Relaxed crystal structures

Ca3AlTi2Si3O14F (P-1), relaxed in r2SCAN:
{"group": "P-1", "cell": {"a": 5.408, "b": 7.008, "c": 14.816, "alpha": 83.62, "beta": 87.16, "gamma": 75.75}, "sites": [["Ca", "2i", 0.1076, 0.4753, 0.7801], ["Ca", "2i", 0.226, 0.1923, 0.5578], ["Ca", "2i", 0.4466, 0.1376, 0.1091], ["Al", "1a", 0, 0, 0], ["Al", "1c", 0, 0.5, 0], ["Ti", "2i", 0.3336, 0.1652, 0.3322], ["Ti", "2i", 0.3337, 0.665, 0.3307], ["Si", "2i", 0.0885, 0.9796, 0.7778], ["Si", "2i", 0.2414, 0.6904, 0.5606], ["Si", "2i", 0.4216, 0.6439, 0.1008], ["O", "2i", 0.0186, 0.181, 0.7073], ["O", "2i", 0.0377, 0.1686, 0.4159], ["O", "2i", 0.1192, 0.0338, 0.8801], ["O", "2i", 0.1214, 0.1525, 0.2248], ["O", "2i", 0.2096, 0.6303, 0.4594], ["O", "2i", 0.2105, 0.5112, 0.0984], ["O", "2i", 0.2371, 0.438, 0.3086], ["O", "2i", 0.2903, 0.483, 0.9228], ["O", "2i", 0.3146, 0.4893, 0.631], ["O", "2i", 0.3367, 0.853, 0.0347], ["O", "2i", 0.3681, 0.84, 0.7532], ["O", "2i", 0.4297, 0.8912, 0.3542], ["O", "2i", 0.452, 0.8223, 0.5624], ["O", "2i", 0.453, 0.6993, 0.2037], ["F", "2i", 0.0863, 0.2276, 0.0239]]}

SrAlTaO5 (C2/c), relaxed in r2SCAN:
{"group": "C2/c", "cell": {"a": 6.876, "b": 9.124, "c": 7.438, "beta": 114.41}, "sites": [["Sr", "4e", 0, 0.3315, 0.25], ["Al", "4e", 0, 0.6861, 0.25], ["Ta", "4a", 0, 0, 0], ["O", "4e", 0, 0.0642, 0.25], ["O", "8f", 0.0937, 0.2027, 0.6068], ["O", "8f", 0.1979, 0.4357, 0.9059]]}

BaAl2Sb2O7 (R32), relaxed in r2SCAN:
{"group": "R32", "cell": {"a": 5.461, "c": 24.014}, "sites": [["Ba", "3a", 0, 0, 0], ["Al", "6c", 0, 0, 0.4286], ["Sb", "6c", 0, 0, 0.2205], ["O", "3b", 0, 0, 0.5], ["O", "18f", -0.0001, 0.5899, 0.0691]]}

SrAl2As2O7 (R32), relaxed in r2SCAN:
{"group": "R32", "cell": {"a": 5.2, "c": 23.623}, "sites": [["Sr", "3a", 0, 0, 0], ["Al", "6c", 0, 0, 0.4283], ["As", "6c", 0, 0, 0.2284], ["O", "3b", 0, 0, 0.5], ["O", "18f", 0.0123, 0.4052, 0.9334]]}
